Relaxed structures from a DFT study of a free-standing (100) film of 6 cation layers cut from rutile (P42/mnm) TiO2; 2×2 cell, with 5 H2O taken up on each face per 54 Å² cell

They can include metastable forms, forms that only their symmetry keeps from distorting, and reference structures, such as a clean host or a free molecule. Many lattices were held, and may come from another functional. Learned potentials proposed many of the starting structures, and made any amorphous part.

A film (20 H, 58 O and 24 Ti atoms), relaxed in r2SCAN+rVV10:
102
Lattice="5.9013 0 0 0 9.1678 0 0 0 32.9" pbc="T T F"
H 0.987 5.11 7.02
O 1.795 4.636 7.247
H 1.541 4.143 8.056
H 2.623 5.632 8.288
H 3.532 1.066 8.412
H 0.985 1.736 9.019
O 0.055 1.467 9.136
O 2.955 1.475 9.071
O 3.046 6.038 9.099
O 5.824 6.046 9.143
H 4.89 6.341 9.076
H 3.404 2.317 9.318
H 0.444 6.85 9.346
H 2.57 6.872 9.287
H 5.481 2.288 9.387
O 4.427 3.742 9.836
O 1.483 3.828 9.815
O 1.482 8.338 9.825
O 4.415 8.432 9.814
Ti 0.013 4.53 10.711
Ti 2.962 4.543 10.745
Ti 2.947 9.109 10.745
Ti 5.884 9.104 10.686
O 1.491 1.045 11.539
O 4.431 1.055 11.547
O 1.479 5.637 11.543
O 4.42 5.619 11.555
O 0.012 3.291 12.126
O 2.949 3.292 12.129
O 2.959 7.871 12.13
O 5.897 7.869 12.12
Ti 1.477 2.258 12.97
Ti 4.434 2.268 12.988
Ti 1.472 6.861 12.99
Ti 4.435 6.853 12.987
O 0.004 1.439 13.875
O 2.957 1.44 13.878
O 0.005 6.024 13.878
O 2.949 6.026 13.879
O 1.479 3.735 14.416
O 4.43 3.739 14.412
O 1.478 8.323 14.41
O 4.429 8.319 14.414
Ti 0.007 4.562 15.309
Ti 2.95 4.571 15.305
Ti 0.002 9.151 15.319
Ti 2.953 9.154 15.308
O 1.479 0.964 16.187
O 4.429 0.964 16.186
O 1.478 5.545 16.187
O 4.43 5.546 16.185
O 0.002 3.254 16.708
O 2.955 3.254 16.708
O 0.003 7.84 16.706
O 2.954 7.839 16.705
Ti 1.48 2.279 17.587
Ti 4.429 2.28 17.58
Ti 1.481 6.861 17.589
Ti 4.426 6.851 17.575
O 0.003 1.443 18.479
O 2.954 1.447 18.483
O 0.002 6.032 18.482
O 2.954 6.028 18.477
O 1.476 3.733 19.015
O 4.429 3.732 19.018
O 1.483 8.318 19.014
O 4.428 8.317 19.015
Ti 0.001 4.563 19.906
Ti 2.957 4.554 19.923
Ti 5.899 9.145 19.905
Ti 2.962 9.151 19.902
O 1.475 0.997 20.762
O 4.437 0.994 20.772
O 1.484 5.586 20.764
O 4.421 5.584 20.767
O 0.001 3.349 21.346
O 0.013 7.912 21.339
O 2.942 3.339 21.354
O 2.953 7.93 21.351
Ti 1.489 2.234 22.145
Ti 1.472 6.837 22.15
Ti 4.452 2.23 22.206
Ti 4.421 6.823 22.184
O 2.951 1.463 23.067
O 0.019 1.556 23.075
O 0.006 6.035 23.057
O 2.95 6.122 23.08
H 4.852 4.58 23.51
H 3.987 9.144 23.545
H 1.03 4.61 23.577
H 1.862 9.166 23.609
O 4.509 8.34 23.75
O 1.478 3.767 23.823
O 4.379 3.758 23.76
O 1.387 8.332 23.797
H 5.442 8.637 23.817
H 3.448 4.024 23.879
H 0.9 3.357 24.48
H 1.81 7.926 24.607
H 2.893 6.437 24.842
O 2.638 6.93 25.65
H 3.445 7.403 25.88

A film (20 H, 58 O and 24 Ti atoms), relaxed in r2SCAN+rVV10:
102
Lattice="5.9013 0 0 0 9.1678 0 0 0 32.9" pbc="T T F"
H 4.918 0.533 6.998
O 4.111 0.06 7.228
H 4.366 8.735 8.037
H 3.284 1.057 8.269
H 2.373 5.657 8.398
H 4.924 6.325 8.997
O 0.083 1.471 9.123
O 2.861 1.464 9.079
H 1.017 1.766 9.056
O 2.954 6.067 9.053
O 5.855 6.059 9.116
H 3.337 2.298 9.267
H 5.464 2.276 9.328
H 2.507 6.91 9.299
H 0.427 6.88 9.367
O 4.427 3.763 9.807
O 1.494 3.856 9.799
O 1.481 8.335 9.819
O 4.425 8.422 9.795
Ti 0.026 4.529 10.67
Ti 2.965 4.534 10.729
Ti 2.947 9.137 10.726
Ti 5.895 9.123 10.691
O 1.488 1.044 11.535
O 4.429 1.063 11.524
O 1.477 5.65 11.529
O 4.417 5.639 11.522
O 0.012 3.295 12.103
O 2.95 3.297 12.113
O 2.959 7.887 12.112
O 5.896 7.885 12.108
Ti 1.474 2.275 12.968
Ti 4.438 2.285 12.976
Ti 1.475 6.863 12.969
Ti 4.434 6.855 12.953
O 0.002 1.45 13.86
O 2.959 1.451 13.861
O 0.003 6.033 13.858
O 2.951 6.034 13.861
O 1.479 3.743 14.398
O 4.43 3.748 14.393
O 1.478 8.332 14.396
O 4.43 8.329 14.4
Ti 0.012 4.58 15.302
Ti 2.957 4.583 15.285
Ti 0.005 9.155 15.305
Ti 2.958 9.159 15.286
O 1.479 0.975 16.171
O 4.43 0.973 16.172
O 1.478 5.556 16.169
O 4.43 5.557 16.169
O 0.002 3.268 16.694
O 2.956 3.265 16.691
O 0.004 7.85 16.695
O 2.955 7.846 16.69
Ti 1.488 2.286 17.566
Ti 4.427 2.288 17.564
Ti 1.486 6.873 17.577
Ti 4.429 6.863 17.567
O 0.004 1.452 18.464
O 2.954 1.456 18.469
O 0.004 6.039 18.466
O 2.955 6.037 18.466
O 1.484 3.743 19.002
O 4.427 3.74 19.006
O 1.486 8.326 19
O 4.422 8.325 19.001
Ti 0.002 4.567 19.89
Ti 2.956 4.564 19.913
Ti 2.96 9.155 19.913
Ti 5.898 9.162 19.868
O 1.471 1.003 20.749
O 4.434 1.003 20.756
O 1.481 5.593 20.755
O 4.429 5.592 20.756
O 0.013 3.344 21.316
O 0.01 7.916 21.302
O 2.951 3.356 21.356
O 2.951 7.943 21.36
Ti 1.447 2.242 22.135
Ti 1.443 6.849 22.139
Ti 4.416 2.238 22.192
Ti 4.435 6.834 22.167
O 0.001 6.135 23.048
O 2.937 1.462 23.055
O 5.899 1.566 23.06
O 2.95 6.042 23.073
H 1.924 4.607 23.544
H 3.982 4.595 23.459
H 3.976 9.162 23.519
H 1.893 0.008 23.585
O 4.448 3.775 23.731
O 4.493 8.355 23.727
O 1.491 3.761 23.803
O 1.408 8.346 23.776
H 5.426 8.647 23.806
H 5.372 4.044 23.885
H 2.076 3.371 24.467
H 1.82 7.943 24.592
H 2.936 6.477 24.818
O 2.658 6.94 25.637
H 3.453 7.414 25.902

A film (20 H, 58 O and 24 Ti atoms), relaxed in r2SCAN+rVV10:
102
Lattice="5.9013 0 0 0 9.1678 0 0 0 32.8" pbc="T T F"
H 0.909 0.559 7.02
O 1.734 0.091 7.188
H 1.516 8.717 7.974
H 2.564 1.073 8.241
H 0.97 5.644 8.529
H 3.887 5.659 8.518
H 4.849 1.782 9.025
O 0.216 6.028 9.002
O 3.137 6.048 8.993
O 2.98 1.475 9.057
O 5.78 1.48 9.086
H 0.399 2.279 9.306
H 2.494 2.306 9.252
H 0.591 6.887 9.32
H 3.508 6.916 9.286
O 1.508 3.767 9.766
O 4.458 3.866 9.76
O 1.417 8.381 9.765
O 4.362 8.388 9.782
Ti 5.828 9.122 10.649
Ti 2.965 4.545 10.663
Ti 5.898 4.553 10.669
Ti 2.896 9.142 10.684
O 1.446 1.076 11.475
O 4.388 1.051 11.51
O 1.51 5.658 11.473
O 4.459 5.658 11.495
O 2.962 3.31 12.068
O 5.9 3.308 12.067
O 2.936 7.897 12.077
O 5.894 7.895 12.074
Ti 1.469 2.288 12.919
Ti 4.422 2.285 12.936
Ti 1.475 6.869 12.917
Ti 4.43 6.876 12.938
O 0.003 1.462 13.82
O 2.942 1.463 13.823
O 0.001 6.043 13.821
O 2.95 6.043 13.821
O 1.475 3.759 14.354
O 4.426 3.755 14.359
O 1.476 8.341 14.36
O 4.427 8.344 14.358
Ti 0.006 0.002 15.26
Ti 2.951 0.004 15.254
Ti 0.002 4.586 15.257
Ti 2.95 4.588 15.251
O 1.476 0.984 16.133
O 4.426 0.986 16.13
O 1.476 5.568 16.131
O 4.427 5.568 16.129
O 0.001 3.277 16.654
O 2.95 3.276 16.652
O 0 7.861 16.654
O 2.952 7.859 16.652
Ti 1.482 2.299 17.533
Ti 4.429 2.295 17.525
Ti 1.481 6.879 17.529
Ti 4.427 6.877 17.525
O 0.001 1.464 18.424
O 2.953 1.468 18.429
O 2.952 6.049 18.423
O 0.002 6.051 18.425
O 1.476 3.752 18.963
O 4.425 3.753 18.962
O 1.484 8.34 18.959
O 4.423 8.338 18.963
Ti 5.899 4.584 19.847
Ti 0.007 9.163 19.846
Ti 2.954 4.579 19.867
Ti 2.959 9.166 19.862
O 1.463 1.021 20.713
O 4.426 1.018 20.715
O 1.489 5.607 20.706
O 4.433 5.605 20.708
O 2.915 3.369 21.311
O 5.867 3.368 21.289
O 0.037 7.929 21.273
O 2.977 7.954 21.307
Ti 1.46 2.255 22.118
Ti 4.427 2.262 22.113
Ti 4.498 6.832 22.135
Ti 1.528 6.853 22.098
O 2.916 1.476 23.015
O 5.868 1.574 23.021
O 0.061 6.097 22.999
O 3.007 6.092 23.017
H 1.925 0.015 23.536
H 0.915 4.625 23.498
H 3.833 4.596 23.465
H 4.016 9.157 23.471
O 1.439 8.352 23.728
O 4.539 8.359 23.693
O 4.205 3.737 23.784
O 1.285 3.757 23.792
H 5.469 8.665 23.755
H 0.533 3.368 24.264
H 3.448 3.354 24.253
H 1.853 7.948 24.545
H 2.904 6.426 24.81
O 2.678 6.961 25.599
H 3.502 7.427 25.78
